Relaxed structures: P63/mmc Zr(0001) on Pnma PtGe(001)

12 cells of Zr(0001) on 5 of PtGe(001), with [1-100] along [100]; the film is strained by +2.7% and −4.4% in the plane and +0.3% along its normal. The learned potential PET-MAD placed the film on the substrate, for up to three pairs of terminations. DFT then relaxed up to 6 Å on each side of the interface, with the rest of the substrate held and the rest of the film rigid, and the same atoms of each slab alone.

The interface (Ge40Pt40Zr60), relaxed in r2SCAN+rVV10:
140
Lattice="0 5.7568 0 -18.5641 0 0 0 0 36" pbc="T T F"
Ge -17.636 4.033 6.506
Ge -13.923 4.033 6.506
Ge -10.21 4.033 6.506
Ge -6.497 4.033 6.506
Ge -2.784 4.033 6.506
Pt -15.782 5.697 7.245
Pt -12.07 5.697 7.245
Pt -8.357 5.697 7.245
Pt -4.644 5.697 7.245
Pt -0.931 5.697 7.245
Pt -15.785 2.88 7.758
Pt -12.072 2.88 7.758
Pt -8.36 2.88 7.758
Pt -4.647 2.88 7.758
Pt -0.934 2.88 7.758
Ge -17.637 1.155 8.354
Ge -13.924 1.155 8.354
Ge -10.211 1.155 8.354
Ge -6.498 1.155 8.354
Ge -2.785 1.155 8.354
Ge -15.78 4.653 9.517
Ge -12.067 4.653 9.517
Ge -8.354 4.653 9.517
Ge -4.641 4.653 9.517
Ge -0.929 4.653 9.517
Pt -17.639 2.902 10.158
Pt -13.926 2.902 10.158
Pt -10.213 2.902 10.158
Pt -6.501 2.902 10.158
Pt -2.788 2.902 10.158
Pt -17.637 0.027 10.814
Pt -13.924 0.027 10.814
Pt -10.211 0.027 10.814
Pt -6.498 0.027 10.814
Pt -2.785 0.027 10.814
Ge -15.78 1.809 11.462
Ge -12.067 1.809 11.462
Ge -8.354 1.809 11.462
Ge -4.641 1.809 11.462
Ge -0.928 1.809 11.462
Ge -17.634 4.001 12.544
Ge -13.918 3.982 12.536
Ge -10.213 3.995 12.545
Ge -6.504 3.989 12.539
Ge -2.793 3.98 12.531
Pt -15.748 0.028 13.183
Pt -12.057 0.038 13.188
Pt -8.354 0.047 13.199
Pt -4.659 0.025 13.175
Pt -0.957 0.02 13.181
Pt -8.358 2.933 13.836
Pt -4.638 2.902 13.847
Pt -0.919 2.892 13.846
Pt -15.791 2.902 13.853
Pt -12.074 2.919 13.856
Ge -17.634 1.125 14.446
Ge -2.815 1.095 14.535
Ge -13.9 1.089 14.564
Ge -10.211 1.073 14.557
Ge -6.497 1.066 14.561
Ge -15.669 4.697 15.593
Ge -12.048 4.677 15.644
Ge -4.681 4.674 15.604
Ge -1.028 4.692 15.577
Ge -8.341 4.714 15.701
Pt -10.201 2.984 16.119
Pt -6.488 2.961 16.131
Pt -17.651 2.901 16.227
Pt -14.006 2.893 16.248
Pt -2.714 2.9 16.232
Pt -17.634 5.678 16.761
Pt -10.222 0.028 17.041
Pt -6.452 5.74 17.097
Pt -2.946 5.662 17.076
Pt -13.771 5.635 17.181
Ge -0.91 1.564 17.333
Ge -15.821 1.589 17.367
Ge -12.053 1.885 17.419
Ge -8.344 1.853 17.367
Ge -4.631 1.862 17.432
Zr -16.033 4.203 18.686
Zr -0.782 4.216 18.66
Zr -9.991 3.461 19.127
Zr -6.87 3.514 19.166
Zr -3.826 3.886 19.18
Zr -13.041 3.745 19.267
Zr -17.689 1.411 19.372
Zr -8.428 0.425 19.566
Zr -11.525 0.568 19.633
Zr -2.28 1.256 19.571
Zr -5.328 0.705 19.695
Zr -14.588 1.125 19.663
Zr -17.698 5.002 21.527
Zr -2.226 4.843 21.728
Zr -14.622 4.736 21.825
Zr -9.96 1.9 21.926
Zr -8.439 4.648 21.939
Zr -5.379 4.657 21.94
Zr -13.028 1.93 22.035
Zr -6.943 1.904 21.966
Zr -3.783 1.972 22.04
Zr -16.237 2.079 22.005
Zr -0.655 2.09 21.982
Zr -11.496 4.683 21.966
Zr -17.721 0.783 24.512
Zr -14.627 0.783 24.512
Zr -11.533 0.783 24.512
Zr -8.439 0.783 24.512
Zr -5.345 0.783 24.512
Zr -2.251 0.783 24.512
Zr -16.174 3.661 24.512
Zr -13.08 3.661 24.512
Zr -9.986 3.661 24.512
Zr -6.892 3.661 24.512
Zr -3.798 3.661 24.512
Zr -0.704 3.661 24.512
Zr -16.17 1.881 27.128
Zr -13.076 1.881 27.128
Zr -9.982 1.881 27.128
Zr -6.888 1.881 27.128
Zr -3.794 1.881 27.128
Zr -0.7 1.881 27.128
Zr -17.717 4.759 27.128
Zr -14.623 4.759 27.128
Zr -11.529 4.759 27.128
Zr -8.435 4.759 27.128
Zr -5.341 4.759 27.128
Zr -2.247 4.759 27.128
Zr -17.728 0.797 29.559
Zr -14.634 0.797 29.559
Zr -11.54 0.797 29.559
Zr -8.446 0.797 29.559
Zr -5.352 0.797 29.559
Zr -2.258 0.797 29.559
Zr -16.181 3.675 29.559
Zr -13.087 3.675 29.559
Zr -9.993 3.675 29.559
Zr -6.899 3.675 29.559
Zr -3.805 3.675 29.559
Zr -0.711 3.675 29.559

The strained slab of P63/mmc Zr(0001) alone (Zr60), relaxed in r2SCAN+rVV10:
60
Lattice="0 5.7568 0 -18.5641 0 0 0 0 24" pbc="T T F"
Zr -17.744 0.82 6.941
Zr -14.65 0.82 6.941
Zr -11.556 0.82 6.941
Zr -8.461 0.82 6.941
Zr -5.367 0.82 6.941
Zr -2.273 0.82 6.941
Zr -16.197 3.698 6.941
Zr -13.103 3.698 6.941
Zr -10.009 3.698 6.941
Zr -6.915 3.698 6.941
Zr -3.821 3.698 6.941
Zr -0.727 3.698 6.941
Zr -16.195 1.9 9.366
Zr -13.101 1.9 9.366
Zr -10.007 1.9 9.366
Zr -6.913 1.9 9.366
Zr -3.819 1.9 9.366
Zr -0.725 1.9 9.366
Zr -17.742 4.779 9.366
Zr -14.648 4.779 9.366
Zr -11.554 4.779 9.366
Zr -8.46 4.779 9.366
Zr -5.366 4.779 9.366
Zr -2.272 4.779 9.366
Zr -17.744 0.729 11.996
Zr -14.65 0.729 11.996
Zr -11.556 0.729 11.996
Zr -8.462 0.729 11.996
Zr -5.368 0.729 11.996
Zr -2.274 0.729 11.996
Zr -16.197 3.608 11.996
Zr -13.103 3.608 11.996
Zr -10.009 3.608 11.996
Zr -6.915 3.608 11.996
Zr -3.821 3.608 11.996
Zr -0.727 3.608 11.996
Zr -16.193 1.827 14.613
Zr -13.099 1.827 14.613
Zr -10.005 1.827 14.613
Zr -6.911 1.827 14.613
Zr -3.817 1.827 14.613
Zr -0.723 1.827 14.613
Zr -17.74 4.706 14.613
Zr -14.646 4.706 14.613
Zr -11.552 4.706 14.613
Zr -8.458 4.706 14.613
Zr -5.364 4.706 14.613
Zr -2.27 4.706 14.613
Zr -17.751 0.744 17.044
Zr -14.657 0.744 17.044
Zr -11.563 0.744 17.044
Zr -8.469 0.744 17.044
Zr -5.375 0.744 17.044
Zr -2.281 0.744 17.044
Zr -16.204 3.622 17.044
Zr -13.11 3.622 17.044
Zr -10.016 3.622 17.044
Zr -6.922 3.622 17.044
Zr -3.828 3.622 17.044
Zr -0.734 3.622 17.044
